Relaxed structures from a DFT study of these cases:
- (benzene)(1,3-cyclohexadiene)ruthenium adsorbed on AlN(0001), with NH2 on three in four of the top Al atoms and NH3 on the rest
- the reaction N-H* + Ru(C6H6)(chd) → N-Ru(C6H6)(chd·H)* (Ru(C6H6)(chd) = (benzene)(1,3-cyclohexadiene)ruthenium) on AlN(0001), with NH2 on three in four of the top Al atoms and NH3 on the rest
- the reaction Ru(C6H6)(chd) → Ru(C6H6)* + chd (Ru(C6H6)(chd) = (benzene)(1,3-cyclohexadiene)ruthenium) on AlN(0001), with NH2 on three in four of the top Al atoms and NH3 on the rest
- the reaction N-H* + Ru(C6H6)(chd) → N-Ru(chd)(C6H6·H)* (Ru(C6H6)(chd) = (benzene)(1,3-cyclohexadiene)ruthenium) on AlN(0001), with NH2 on three in four of the top Al atoms and NH3 on the rest

They can include metastable forms and reference structures, such as a clean host or a free molecule. Learned potentials proposed many of the starting structures, and made any amorphous part.

A slab (Al48C12H50N60Ru), relaxed in r2SCAN+rVV10 with the first 57 atoms held:
171
Lattice="10.7517 0 0 -5.3759 9.3113 0 0 0 32.5" pbc="T T F"
H 1.787 0.009 6
H -0.886 1.552 6
H 1.786 3.095 6
H 7.163 3.113 6
H 4.49 4.656 6
H 1.787 6.216 6
H 7.163 6.199 6
H -0.885 7.759 6
H 1.787 9.303 6
N 7.169 0.002 7.022
N 4.48 1.552 7.023
N 9.854 1.552 7.022
N 1.793 3.106 7.022
N 7.169 3.103 7.022
N -0.896 4.656 7.023
N 4.478 4.656 7.022
N -3.583 6.209 7.023
N 1.793 6.206 7.022
N -0.897 7.76 7.023
N 4.48 7.759 7.023
N -3.583 9.31 7.023
Al 3.621 0.063 7.587
Al 0.896 1.552 7.617
Al 6.199 1.552 7.587
Al 3.62 3.04 7.587
Al -1.755 3.167 7.587
Al 0.823 4.656 7.587
Al 6.272 4.656 7.617
Al -1.755 6.144 7.587
Al 3.62 6.271 7.587
Al 0.896 7.76 7.617
Al 6.199 7.759 7.587
Al 3.621 9.248 7.587
N 3.584 0 9.482
N 8.96 0 9.482
N 0.896 1.552 9.482
N 6.272 1.552 9.482
N -1.792 3.104 9.482
N 3.584 3.104 9.482
N 0.896 4.656 9.482
N 6.272 4.656 9.482
N -1.792 6.208 9.482
N 3.584 6.208 9.482
N -4.48 7.759 9.482
N 0.896 7.759 9.482
Al 1.792 0 10.07
Al 7.168 0 10.07
Al -0.896 1.552 10.07
Al 4.48 1.552 10.07
Al 1.792 3.104 10.07
Al 7.168 3.104 10.07
Al -0.896 4.656 10.07
Al 4.48 4.656 10.07
Al -3.584 6.208 10.07
Al 1.792 6.208 10.07
Al -0.896 7.759 10.07
Al 4.48 7.759 10.07
N 1.791 0.008 11.945
N 7.163 6.202 11.945
N -0.889 7.758 11.945
N -0.893 1.55 11.952
N 4.481 1.554 11.958
N 1.787 3.103 11.951
N 7.169 3.108 11.952
N -0.894 4.654 11.958
N 4.483 4.651 11.951
N 1.793 6.212 11.951
N 4.477 7.759 11.957
N 1.787 9.31 11.952
Al -4.473 7.763 12.549
Al 8.953 0.004 12.565
Al 0.896 1.554 12.581
Al 6.278 1.556 12.569
Al 3.575 3.107 12.568
Al 8.959 3.097 12.568
Al 0.903 4.661 12.568
Al 6.271 4.653 12.582
Al -1.796 6.212 12.551
Al 3.585 6.198 12.566
Al 0.898 7.759 12.583
Al -1.792 9.305 12.553
N -1.802 6.213 14.424
N 3.597 6.192 14.45
N -4.47 7.768 14.422
N -1.789 9.299 14.428
N 3.571 9.309 14.449
N 0.896 1.554 14.46
N 6.274 1.564 14.455
N -1.784 3.096 14.454
N 3.563 3.099 14.454
N 0.902 4.674 14.453
N 6.27 4.654 14.461
N 0.898 7.759 14.462
Al 4.473 1.545 14.973
Al -0.9 4.666 14.971
Al 4.489 7.758 14.961
Al 1.801 0.003 15.059
Al 7.155 0.004 15.092
Al 9.858 1.538 15.084
Al 1.767 3.11 15.089
Al 7.178 3.113 15.095
Al 4.486 4.632 15.087
Al 1.81 6.224 15.085
Al 7.162 6.214 15.054
Al -0.896 7.75 15.063
N 1.867 0.084 16.925
N 7.008 0.057 16.936
N 9.885 1.382 16.931
N 4.417 1.463 16.906
N 1.572 3.154 16.931
N 7.285 3.221 16.94
N 4.521 4.435 16.926
N -0.945 4.755 16.903
N 7.051 6.24 16.911
N 1.95 6.358 16.928
N -0.857 7.64 16.926
N 4.576 7.749 16.889
H 1.015 0.556 17.228
H 5.204 0.879 17.216
H 3.515 1.02 17.182
H -1.844 4.365 17.213
H 7.046 5.275 17.238
H -0.878 5.76 17.175
H 5.416 7.195 17.16
H -0.028 8.139 17.245
H 4.675 8.718 17.214
H 4.513 2.412 17.278
H -0.169 4.201 17.277
H 3.711 7.342 17.255
H 7.159 0.927 17.424
H 9.028 1.121 17.396
H -0.386 2.108 17.448
H 1.781 4.014 17.418
H 3.664 4.158 17.384
H 2.589 5.73 17.396
H -2.906 6.652 17.387
H -1.623 8.116 17.39
H -3.566 8.485 17.369
H 1.864 2.376 17.508
H 7.936 2.653 17.459
H 6.427 3.342 17.465
H 5.006 5.082 17.532
H 1.129 6.48 17.506
H 1.984 8.59 17.479
H 5.761 6.306 19.037
H -0.125 0.619 19.264
H 3.281 6.776 19.42
H -3.333 8.855 19.797
C 5.325 6.069 20.004
H 5.592 3.936 20.133
C 3.941 6.397 20.195
C 0.109 0.364 20.291
H 6.999 4.878 20.591
C -4.032 9.064 20.599
C 5.909 4.841 20.672
H 8.925 0.971 21.075
C 9.894 0.547 21.313
Ru 5.123 7.727 21.358
C 3.525 6.334 21.557
H 2.537 6.657 21.868
C -3.718 8.683 21.931
C 5.475 4.784 22.142
H -2.775 8.206 22.159
H 4.957 3.84 22.364
C 4.569 5.958 22.464
C 10.212 0.219 22.656
H 6.346 4.818 22.801
C -4.672 8.927 22.952
H 9.48 0.362 23.44
H 4.349 6.087 23.522
H -4.465 8.602 23.964

A slab (Al48C6H42N60Ru), relaxed in r2SCAN+rVV10 with the first 57 atoms held:
157
Lattice="10.7517 0 0 -5.3759 9.3113 0 0 0 32.5" pbc="T T F"
H 1.787 0.009 6
H -0.886 1.552 6
H 1.786 3.095 6
H 7.163 3.113 6
H 4.49 4.656 6
H 1.787 6.216 6
H 7.163 6.199 6
H -0.885 7.759 6
H 1.787 9.303 6
N 7.169 0.002 7.022
N 4.48 1.552 7.023
N 9.854 1.552 7.022
N 1.793 3.106 7.022
N 7.169 3.103 7.022
N -0.896 4.656 7.023
N 4.478 4.656 7.022
N -3.583 6.209 7.023
N 1.793 6.206 7.022
N -0.897 7.76 7.023
N 4.48 7.759 7.023
N -3.583 9.31 7.023
Al 3.621 0.063 7.587
Al 0.896 1.552 7.617
Al 6.199 1.552 7.587
Al 3.62 3.041 7.587
Al -1.755 3.167 7.587
Al 0.823 4.656 7.587
Al 6.272 4.656 7.617
Al -1.755 6.144 7.587
Al 3.62 6.271 7.587
Al 0.896 7.76 7.617
Al 6.199 7.759 7.587
Al 3.621 9.248 7.587
N 3.584 0 9.482
N 8.96 0 9.482
N 0.896 1.552 9.482
N 6.272 1.552 9.482
N -1.792 3.104 9.482
N 3.584 3.104 9.482
N 0.896 4.656 9.482
N 6.272 4.656 9.482
N -1.792 6.207 9.482
N 3.584 6.207 9.482
N -4.48 7.759 9.482
N 0.896 7.759 9.482
Al 1.792 0 10.07
Al 7.168 0 10.07
Al -0.896 1.552 10.07
Al 4.48 1.552 10.07
Al 1.792 3.104 10.07
Al 7.168 3.104 10.07
Al -0.896 4.656 10.07
Al 4.48 4.656 10.07
Al -3.584 6.207 10.07
Al 1.792 6.207 10.07
Al -0.896 7.759 10.07
Al 4.48 7.759 10.07
N 1.791 0.005 11.948
N 1.787 3.103 11.95
N 7.163 6.203 11.947
N -0.889 7.758 11.947
N -0.892 1.55 11.951
N 4.481 1.553 11.958
N 7.168 3.109 11.952
N -0.895 4.655 11.958
N 4.484 4.652 11.951
N 1.792 6.213 11.952
N 4.477 7.758 11.958
N 1.788 9.309 11.952
Al 8.954 0.004 12.565
Al 0.896 1.555 12.577
Al 6.279 1.555 12.569
Al 3.577 3.107 12.566
Al 8.959 3.099 12.567
Al 0.901 4.661 12.566
Al 6.271 4.654 12.584
Al -1.797 6.212 12.557
Al 3.583 6.197 12.566
Al -4.476 7.759 12.553
Al 0.898 7.76 12.587
Al -1.79 9.305 12.551
N 3.566 3.099 14.449
N 0.9 4.67 14.45
N -1.802 6.214 14.432
N 3.593 6.191 14.45
N -4.473 7.766 14.432
N -1.79 9.3 14.43
N 3.577 9.31 14.447
N 0.899 1.552 14.455
N 6.276 1.562 14.451
N -1.784 3.098 14.451
N 6.27 4.656 14.463
N 0.898 7.76 14.467
Al 1.808 0.006 15.03
Al 4.472 1.545 14.974
Al -0.899 4.665 14.977
Al 4.482 7.757 14.969
Al 7.161 0.006 15.093
Al 9.858 1.543 15.081
Al 1.772 3.109 15.085
Al 7.177 3.113 15.093
Al 4.484 4.632 15.088
Al 1.804 6.218 15.085
Al 7.163 6.21 15.067
Al -0.896 7.752 15.08
N 7.058 0.042 16.934
N 9.915 1.387 16.923
N 4.516 1.504 16.887
N 1.586 3.15 16.92
N 7.321 3.212 16.933
N 4.525 4.446 16.926
N -0.944 4.757 16.907
N 7.046 6.241 16.928
N 1.925 6.335 16.931
N -0.859 7.651 16.932
N 4.481 7.685 16.907
N -3.69 9.275 16.925
H 0.738 0.392 17.019
H -3.85 8.281 17.134
H 5.32 0.925 17.168
H 4.677 2.463 17.215
H -1.847 4.37 17.214
H -0.873 5.762 17.178
H 5.291 7.119 17.216
H 3.585 7.259 17.19
H -0.178 4.2 17.291
H 7.026 5.275 17.252
H -0.036 8.154 17.259
H 4.549 8.621 17.309
H 3.704 1.13 17.422
H 9.103 1.076 17.435
H 8.001 2.626 17.396
H 1.759 4.035 17.376
H 3.691 4.126 17.401
H 2.529 5.686 17.417
H -2.913 6.641 17.42
H 7.209 0.882 17.47
H -0.316 2.074 17.454
H 1.947 2.419 17.535
H 6.49 3.291 17.502
H 5.033 5.071 17.535
H 1.096 6.494 17.489
H -1.614 8.095 17.454
H 1.952 8.54 17.471
Ru 2.147 0.387 18.973
H 2.617 3.031 19.876
H -1.371 7.806 19.916
C 4.837 0.528 20.042
C 4.444 1.813 20.036
C 2.987 2.02 20.037
H 5.878 0.22 20.07
H 5.135 2.652 20.06
C -1.629 8.853 20.062
C 2.189 1.17 20.904
C -2.775 9.134 20.913
H 1.298 1.514 21.416
H -3.334 8.359 21.423

A slab (Al48C6H42N60Ru), relaxed in r2SCAN+rVV10 with the first 57 atoms held:
157
Lattice="10.7517 0 0 -5.3759 9.3113 0 0 0 32.5" pbc="T T F"
H 1.787 0.009 6
H -0.886 1.552 6
H 1.786 3.095 6
H 7.163 3.113 6
H 4.49 4.656 6
H 1.787 6.216 6
H 7.163 6.199 6
H -0.885 7.759 6
H 1.787 9.303 6
N 7.169 0.002 7.022
N 4.48 1.552 7.023
N 9.854 1.552 7.022
N 1.793 3.106 7.022
N 7.169 3.103 7.022
N -0.896 4.656 7.023
N 4.478 4.656 7.022
N -3.583 6.209 7.023
N 1.793 6.206 7.022
N -0.897 7.76 7.023
N 4.48 7.759 7.023
N -3.583 9.31 7.023
Al 3.621 0.063 7.587
Al 0.896 1.552 7.617
Al 6.199 1.552 7.587
Al 3.62 3.04 7.587
Al -1.755 3.167 7.587
Al 0.823 4.656 7.587
Al 6.272 4.656 7.617
Al -1.755 6.144 7.587
Al 3.62 6.271 7.587
Al 0.896 7.76 7.617
Al 6.199 7.759 7.587
Al 3.621 9.248 7.587
N 3.584 0 9.482
N 8.96 0 9.482
N 0.896 1.552 9.482
N 6.272 1.552 9.482
N -1.792 3.104 9.482
N 3.584 3.104 9.482
N 0.896 4.656 9.482
N 6.272 4.656 9.482
N -1.792 6.208 9.482
N 3.584 6.208 9.482
N -4.48 7.759 9.482
N 0.896 7.759 9.482
Al 1.792 0 10.07
Al 7.168 0 10.07
Al -0.896 1.552 10.07
Al 4.48 1.552 10.07
Al 1.792 3.104 10.07
Al 7.168 3.104 10.07
Al -0.896 4.656 10.07
Al 4.48 4.656 10.07
Al -3.584 6.208 10.07
Al 1.792 6.208 10.07
Al -0.896 7.759 10.07
Al 4.48 7.759 10.07
N 1.789 0.005 11.948
N -0.896 1.553 11.948
N 1.791 3.101 11.949
N 7.168 3.108 11.95
N 4.484 4.655 11.95
N 7.167 6.202 11.947
N 4.484 1.553 11.956
N -0.893 4.657 11.959
N 1.786 6.209 11.955
N -0.89 7.762 11.951
N 4.476 7.758 11.954
N 1.79 9.305 11.952
Al -4.478 7.756 12.55
Al 8.957 0.004 12.567
Al 0.89 1.555 12.569
Al 6.283 1.553 12.566
Al 3.583 3.106 12.562
Al 8.958 3.102 12.567
Al 0.901 4.652 12.57
Al 6.273 4.654 12.58
Al -1.793 6.215 12.562
Al 3.579 6.201 12.561
Al 0.896 7.76 12.592
Al -1.792 9.31 12.557
N 3.578 0.006 14.439
N 0.888 1.556 14.443
N 6.289 1.556 14.447
N -1.785 3.109 14.45
N 3.583 3.103 14.443
N -1.791 6.22 14.441
N 3.576 6.199 14.442
N 6.271 7.755 14.423
N 8.961 0.002 14.451
N 0.904 4.64 14.464
N 6.272 4.656 14.458
N 0.896 7.759 14.478
Al 1.787 0.005 15.029
Al 4.489 1.549 14.988
Al -0.894 4.666 14.987
Al 4.48 7.755 14.98
Al 7.173 0.003 15.094
Al -0.893 1.554 15.087
Al 1.8 3.075 15.067
Al 7.177 3.115 15.085
Al 4.485 4.654 15.068
Al -3.587 6.213 15.069
Al 1.79 6.205 15.083
Al -0.903 7.773 15.089
N 7.104 0.011 16.939
N -0.886 1.538 16.924
N 4.633 1.617 16.89
N 1.944 2.96 16.94
N 7.349 3.219 16.924
N 4.536 4.564 16.923
N -0.972 4.836 16.93
N 7.083 6.241 16.929
N 1.845 6.256 16.946
N 4.451 7.618 16.922
N -0.907 7.748 16.948
N -3.774 9.281 16.883
H 0.62 0.262 16.968
H 5.46 1.09 17.189
H 4.716 2.612 17.164
H -1.881 4.435 17.207
H -0.944 5.857 17.162
H 3.584 7.109 17.182
H 5.295 7.092 17.215
H 8.122 2.675 17.293
H 2.787 3.432 17.259
H 5.379 4.957 17.323
H 7.15 5.279 17.258
H -3.755 8.337 17.251
H -0.092 8.263 17.281
H 9.138 1.06 17.432
H 3.793 5.028 17.43
H 1.911 5.354 17.401
H -2.904 6.707 17.404
H 1.038 6.701 17.371
H -1.673 8.226 17.419
H 4.446 8.524 17.381
H 7.305 0.845 17.471
H 3.841 1.261 17.498
H 1.193 3.339 17.507
H -0.264 4.358 17.472
H 1.987 8.515 17.489
H -0.141 1.765 17.592
H 6.581 3.189 17.579
Ru 2.056 1.317 18.495
H 3.413 3.531 19.772
H -2.835 8.103 19.828
C 3.225 2.465 19.897
C -2.627 9.168 19.924
C 4.135 0.268 20.157
C 4.377 1.596 20.156
C 1.685 0.683 20.433
H 5.361 2.012 20.356
C 1.94 2.088 20.429
H -0.466 8.844 20.353
H 0.734 0.271 20.751
H 1.207 2.812 20.764

A slab (Al48H36N60), relaxed in r2SCAN+rVV10 with the first 57 atoms held:
144
Lattice="10.7517 0 0 -5.3759 9.3113 0 0 0 32.5" pbc="T T F"
H 1.787 0.009 6
H -0.886 1.552 6
H 1.786 3.095 6
H 7.163 3.113 6
H 4.49 4.656 6
H 1.787 6.216 6
H 7.163 6.199 6
H -0.885 7.759 6
H 1.787 9.303 6
N 7.169 0.002 7.022
N 4.48 1.552 7.023
N 9.854 1.552 7.022
N 1.793 3.106 7.022
N 7.169 3.103 7.022
N -0.896 4.656 7.023
N 4.478 4.656 7.022
N -3.583 6.209 7.023
N 1.793 6.206 7.022
N -0.897 7.76 7.023
N 4.48 7.759 7.023
N -3.583 9.31 7.023
Al 3.621 0.063 7.587
Al 0.896 1.552 7.617
Al 6.199 1.552 7.587
Al 3.62 3.041 7.587
Al -1.755 3.167 7.587
Al 0.823 4.656 7.587
Al 6.272 4.656 7.617
Al -1.755 6.144 7.587
Al 3.62 6.271 7.587
Al 0.896 7.76 7.617
Al 6.199 7.759 7.587
Al 3.621 9.248 7.587
N 3.584 0 9.482
N 8.96 0 9.482
N 0.896 1.552 9.482
N 6.272 1.552 9.482
N -1.792 3.104 9.482
N 3.584 3.104 9.482
N 0.896 4.656 9.482
N 6.272 4.656 9.482
N -1.792 6.207 9.482
N 3.584 6.207 9.482
N -4.48 7.759 9.482
N 0.896 7.759 9.482
Al 1.792 0 10.07
Al 7.168 0 10.07
Al -0.896 1.552 10.07
Al 4.48 1.552 10.07
Al 1.792 3.104 10.07
Al 7.168 3.104 10.07
Al -0.896 4.656 10.07
Al 4.48 4.656 10.07
Al -3.584 6.207 10.07
Al 1.792 6.207 10.07
Al -0.896 7.759 10.07
Al 4.48 7.759 10.07
N 1.79 0.004 11.948
N -0.89 1.553 11.948
N 4.485 4.655 11.949
N 7.164 6.204 11.949
N 1.789 9.306 11.949
N 4.48 1.552 11.958
N 1.79 3.101 11.952
N 7.167 3.108 11.95
N -0.897 4.656 11.96
N 1.79 6.21 11.951
N -0.891 7.759 11.95
N 4.479 7.759 11.957
Al 8.957 0.007 12.561
Al 0.897 1.551 12.582
Al 6.279 1.551 12.56
Al 3.582 3.11 12.561
Al 8.958 3.096 12.564
Al 0.9 4.657 12.565
Al 6.272 4.656 12.582
Al -1.798 6.214 12.562
Al 3.582 6.201 12.564
Al -4.474 7.761 12.56
Al 0.897 7.758 12.585
Al -1.796 9.306 12.562
N 8.96 0.012 14.436
N 6.278 1.552 14.44
N 3.583 3.107 14.444
N 8.959 3.097 14.447
N -1.804 6.214 14.444
N 3.587 6.198 14.447
N -4.478 7.762 14.441
N -1.797 9.306 14.443
N 0.901 1.55 14.459
N 0.897 4.656 14.451
N 6.272 4.656 14.46
N 0.895 7.753 14.464
Al 4.485 1.548 14.962
Al -0.902 4.656 14.972
Al 4.474 7.767 14.961
Al -0.89 1.556 15.091
Al 1.793 3.099 15.07
Al 7.17 3.103 15.075
Al 4.484 4.645 15.086
Al 1.797 6.209 15.087
Al 7.153 6.209 15.074
Al -0.893 7.756 15.075
Al -3.592 9.307 15.085
Al 1.79 9.309 15.089
N 7.111 0.001 16.937
N 4.404 1.518 16.905
N -0.896 1.565 16.934
N 1.863 3.001 16.937
N 7.225 3.171 16.938
N 4.503 4.538 16.921
N -0.993 4.718 16.912
N 7.018 6.227 16.935
N 1.909 6.255 16.934
N -0.864 7.652 16.94
N 4.452 7.739 16.899
N -3.659 9.256 16.918
H 4.354 0.554 17.222
H 3.549 2.032 17.189
H -1.881 4.257 17.19
H -0.98 5.72 17.192
H 5.287 7.218 17.214
H 3.581 7.28 17.199
H 7.919 0.481 17.322
H 5.236 1.93 17.314
H 1.026 2.535 17.273
H 6.337 3.566 17.253
H -0.218 4.226 17.342
H 7.048 5.29 17.321
H 1.827 8.358 17.277
H 4.465 8.695 17.255
H -0.138 1.123 17.436
H 7.308 2.274 17.403
H 1.881 3.908 17.387
H 2.583 5.629 17.356
H -2.977 6.709 17.403
H -1.694 8.064 17.358
H -0.069 8.122 17.363
H 1.967 0.709 17.526
H 9.309 2.154 17.54
H 3.847 4.001 17.465
H 4.99 5.19 17.517
H 1.095 6.341 17.526
H -3.856 8.432 17.461

A slab (Al48C12H50N60Ru), relaxed in r2SCAN+rVV10 with the first 57 atoms held:
171
Lattice="10.7517 0 0 -5.3759 9.3113 0 0 0 32.5" pbc="T T F"
H 1.787 0.009 6
H -0.886 1.552 6
H 1.786 3.095 6
H 7.163 3.113 6
H 4.49 4.656 6
H 1.787 6.216 6
H 7.163 6.199 6
H -0.885 7.759 6
H 1.787 9.303 6
N 7.169 0.002 7.022
N 4.48 1.552 7.023
N 9.854 1.552 7.022
N 1.793 3.106 7.022
N 7.169 3.103 7.022
N -0.896 4.656 7.023
N 4.478 4.656 7.022
N -3.583 6.209 7.023
N 1.793 6.206 7.022
N -0.897 7.76 7.023
N 4.48 7.759 7.023
N -3.583 9.31 7.023
Al 3.621 0.063 7.587
Al 0.896 1.552 7.617
Al 6.199 1.552 7.587
Al 3.62 3.04 7.587
Al -1.755 3.167 7.587
Al 0.823 4.656 7.587
Al 6.272 4.656 7.617
Al -1.755 6.144 7.587
Al 3.62 6.271 7.587
Al 0.896 7.76 7.617
Al 6.199 7.759 7.587
Al 3.621 9.248 7.587
N 3.584 0 9.482
N 8.96 0 9.482
N 0.896 1.552 9.482
N 6.272 1.552 9.482
N -1.792 3.104 9.482
N 3.584 3.104 9.482
N 0.896 4.656 9.482
N 6.272 4.656 9.482
N -1.792 6.208 9.482
N 3.584 6.208 9.482
N -4.48 7.759 9.482
N 0.896 7.759 9.482
Al 1.792 0 10.07
Al 7.168 0 10.07
Al -0.896 1.552 10.07
Al 4.48 1.552 10.07
Al 1.792 3.104 10.07
Al 7.168 3.104 10.07
Al -0.896 4.656 10.07
Al 4.48 4.656 10.07
Al -3.584 6.208 10.07
Al 1.792 6.208 10.07
Al -0.896 7.759 10.07
Al 4.48 7.759 10.07
N 1.797 0.002 11.95
N -0.893 1.551 11.949
N 7.165 3.107 11.948
N 1.793 6.215 11.949
N 7.163 6.201 11.944
N 7.161 0.001 11.953
N 4.479 1.553 11.955
N 1.798 3.104 11.951
N 4.48 4.647 11.957
N -0.895 4.657 11.955
N -0.893 7.762 11.951
N 4.478 7.757 11.955
Al 3.591 0.005 12.579
Al 8.953 0.001 12.556
Al 0.902 1.555 12.564
Al 6.266 1.559 12.567
Al 3.586 3.094 12.594
Al 8.954 3.102 12.557
Al 0.906 4.659 12.559
Al 6.269 4.653 12.58
Al -1.799 6.214 12.554
Al 3.584 6.196 12.566
Al -4.474 7.758 12.55
Al 0.894 7.759 12.577
N 0.899 1.551 14.428
N 6.27 1.568 14.448
N 8.955 3.105 14.439
N 0.905 4.666 14.436
N -1.805 6.214 14.432
N 3.591 6.196 14.45
N -4.479 7.756 14.426
N 3.569 9.309 14.442
N 3.596 0.003 14.468
N 3.585 3.079 14.493
N 6.269 4.654 14.455
N 0.894 7.762 14.457
Al 7.14 0.018 15.048
Al -0.894 1.556 15.032
Al -0.896 4.662 14.961
Al 4.481 7.76 14.964
Al -3.59 9.309 15.042
Al 4.509 1.541 15.11
Al 1.773 3.095 15.081
Al 7.166 3.114 15.085
Al 4.48 4.639 15.087
Al 1.799 6.216 15.08
Al 7.158 6.206 15.065
Al -0.893 7.746 15.066
N 7.161 0.025 16.945
N 9.828 1.476 16.882
N 1.611 3.158 16.917
N 7.321 3.158 16.933
N 4.391 4.579 16.933
N -0.87 4.718 16.892
N 7.02 6.181 16.927
N 1.945 6.329 16.927
N -0.846 7.576 16.922
N 4.502 7.671 16.907
N -3.76 9.248 16.868
H 4.192 0.374 17.107
H 8.105 0.402 17.114
H -0.08 0.946 17.13
N 4.572 1.321 17.062
H -0.005 4.228 17.189
H 7.034 5.205 17.22
H -0.844 5.728 17.151
H 5.343 7.117 17.171
H 3.634 7.204 17.214
H 1.865 8.335 17.164
H -0.777 2.368 17.337
H 7.96 2.471 17.313
H 4.525 3.659 17.33
H -1.725 4.285 17.261
H 2.581 5.615 17.282
H 2.296 3.731 17.392
H -2.969 6.595 17.447
H -1.706 7.851 17.38
H -0.116 8.048 17.449
H -3.817 8.376 17.372
H 4.563 8.581 17.356
H 2.081 0.611 17.453
H 3.82 1.884 17.453
H 1.395 2.358 17.488
H 5.022 5.178 17.451
H 1.107 6.313 17.493
H 6.518 3.217 17.551
Ru 6.096 0.982 18.62
H 8.67 1.398 18.649
H 3.303 2.945 18.721
H -2.313 9.13 18.76
H 2.51 8.343 18.977
C 8.191 1.115 19.578
C 3.555 2.639 19.734
C 3.309 0.082 19.786
H 1.686 1.53 19.807
C 2.424 9.073 19.77
C 5.036 2.402 19.937
C 4.801 0.036 20.024
C 2.714 1.438 20.176
H 5.624 3.292 20.159
H 3.271 3.507 20.343
H -0.203 8.387 20.372
H -2.541 8.615 20.395
C 5.427 1.205 20.573
H 8.844 2.926 20.571
C 8.493 1.909 20.719
C 2.355 8.558 21.092
H 2.12 7.509 21.238
H 6.202 1.166 21.316
H 2.653 1.462 21.268
C 8.411 1.39 21.983
C 8.026 0.037 22.171
H 8.669 1.997 22.842
H 2.624 8.935 23.172

A slab (Al48C12H50N60Ru), relaxed in r2SCAN+rVV10 with the first 57 atoms held:
171
Lattice="10.7517 0 0 -5.3759 9.3113 0 0 0 32.5" pbc="T T F"
H 1.787 0.009 6
H -0.886 1.552 6
H 1.786 3.095 6
H 7.163 3.113 6
H 4.49 4.656 6
H 1.787 6.216 6
H 7.163 6.199 6
H -0.885 7.759 6
H 1.787 9.303 6
N 7.169 0.002 7.022
N 4.48 1.552 7.023
N 9.854 1.552 7.022
N 1.793 3.106 7.022
N 7.169 3.103 7.022
N -0.896 4.656 7.023
N 4.478 4.656 7.022
N -3.583 6.209 7.023
N 1.793 6.206 7.022
N -0.897 7.76 7.023
N 4.48 7.759 7.023
N -3.583 9.31 7.023
Al 3.621 0.063 7.587
Al 0.896 1.552 7.617
Al 6.199 1.552 7.587
Al 3.62 3.04 7.587
Al -1.755 3.167 7.587
Al 0.823 4.656 7.587
Al 6.272 4.656 7.617
Al -1.755 6.144 7.587
Al 3.62 6.271 7.587
Al 0.896 7.76 7.617
Al 6.199 7.759 7.587
Al 3.621 9.248 7.587
N 3.584 0 9.482
N 8.96 0 9.482
N 0.896 1.552 9.482
N 6.272 1.552 9.482
N -1.792 3.104 9.482
N 3.584 3.104 9.482
N 0.896 4.656 9.482
N 6.272 4.656 9.482
N -1.792 6.208 9.482
N 3.584 6.208 9.482
N -4.48 7.759 9.482
N 0.896 7.759 9.482
Al 1.792 0 10.07
Al 7.168 0 10.07
Al -0.896 1.552 10.07
Al 4.48 1.552 10.07
Al 1.792 3.104 10.07
Al 7.168 3.104 10.07
Al -0.896 4.656 10.07
Al 4.48 4.656 10.07
Al -3.584 6.208 10.07
Al 1.792 6.208 10.07
Al -0.896 7.759 10.07
Al 4.48 7.759 10.07
N 1.79 0.011 11.942
N 7.165 -0.001 11.947
N 7.161 6.198 11.941
N -0.892 7.758 11.943
N -0.892 1.549 11.951
N 4.485 1.556 11.96
N 1.787 3.106 11.955
N 7.167 3.105 11.955
N -0.89 4.65 11.957
N 4.48 4.654 11.955
N 1.793 6.213 11.952
N 4.477 7.758 11.961
Al -1.799 6.206 12.541
Al -4.469 7.762 12.543
Al -1.794 9.309 12.546
Al 8.951 0.006 12.569
Al 6.283 1.549 12.581
Al 0.894 1.556 12.585
Al 3.576 3.107 12.571
Al 8.959 3.094 12.568
Al 0.904 4.664 12.574
Al 6.269 4.651 12.584
Al 3.581 6.2 12.572
Al 0.898 7.765 12.573
N -1.807 6.202 14.407
N -4.455 7.766 14.412
N 0.889 7.763 14.445
N -1.792 9.305 14.417
N 3.573 9.308 14.449
N 6.285 1.542 14.472
N 0.896 1.56 14.465
N -1.785 3.093 14.45
N 3.565 3.098 14.457
N 6.264 4.649 14.464
N 0.905 4.687 14.471
N 3.584 6.202 14.467
Al 4.504 7.766 14.941
Al 4.481 1.541 14.969
Al -0.907 4.661 14.967
Al -0.908 7.747 15.026
Al 1.804 0.007 15.057
Al 9.857 1.538 15.097
Al 1.77 3.115 15.098
Al 7.176 3.104 15.096
Al 4.48 4.632 15.096
Al 7.164 6.206 15.052
Al 1.792 6.254 15.081
Al 1.789 9.28 15.144
N 4.684 7.775 16.846
N 1.888 0.102 16.921
N 9.877 1.376 16.935
N 4.437 1.466 16.905
N 1.576 3.151 16.94
N 7.303 3.2 16.942
N 4.526 4.469 16.928
N -0.978 4.717 16.899
N 7.062 6.236 16.912
N -0.919 7.611 16.869
N 1.804 6.412 16.995
N 1.822 9.249 17.003
H 5.527 7.207 17.112
H 1.035 0.564 17.236
H 5.205 0.878 17.237
H 3.525 1.036 17.178
H -1.872 4.281 17.184
H -0.973 5.72 17.178
H 4.783 8.753 17.153
H 7.114 0.911 17.29
H 4.538 2.417 17.274
H -0.187 4.18 17.273
H 7.056 5.281 17.263
H 2.468 5.719 17.331
H 3.852 7.396 17.28
H -0.049 7.975 17.254
H -1.642 8.154 17.323
H 9.063 0.995 17.404
H 7.932 2.573 17.423
H 0.909 6.116 17.37
H -2.888 6.657 17.366
H -3.508 8.521 17.402
H -0.413 2.07 17.507
H 1.817 2.315 17.456
H 6.458 3.332 17.483
H 1.883 3.929 17.506
H 3.733 4.187 17.486
H 5.107 5.059 17.508
H 3.71 6.3 18.541
Ru 1.951 8.076 18.655
H -0.674 9.01 19.035
H 6.625 1.397 19.236
C 3.191 6.484 19.495
H 1.485 5.026 19.588
C 0.231 8.784 19.584
C 6.66 0.43 19.729
C 2.542 5.165 19.799
H -0.167 6.694 19.87
C 0.527 7.489 20.142
H 4.932 7.596 20.127
C 3.266 4.128 20.266
H 8.693 0.508 20.422
C 2.398 9.238 20.449
H 2.799 3.166 20.455
C 4.695 4.277 20.476
C 5.241 5.502 20.531
C 4.358 6.723 20.45
H 5.303 3.389 20.616
H 6.303 5.628 20.716
H 4.015 6.939 21.469
C 1.075 7.419 21.552
H 1.563 6.453 21.704
C 2.067 8.564 21.773
H 0.252 7.467 22.276
H 2.967 8.222 22.281
H 7.007 0.017 22.427
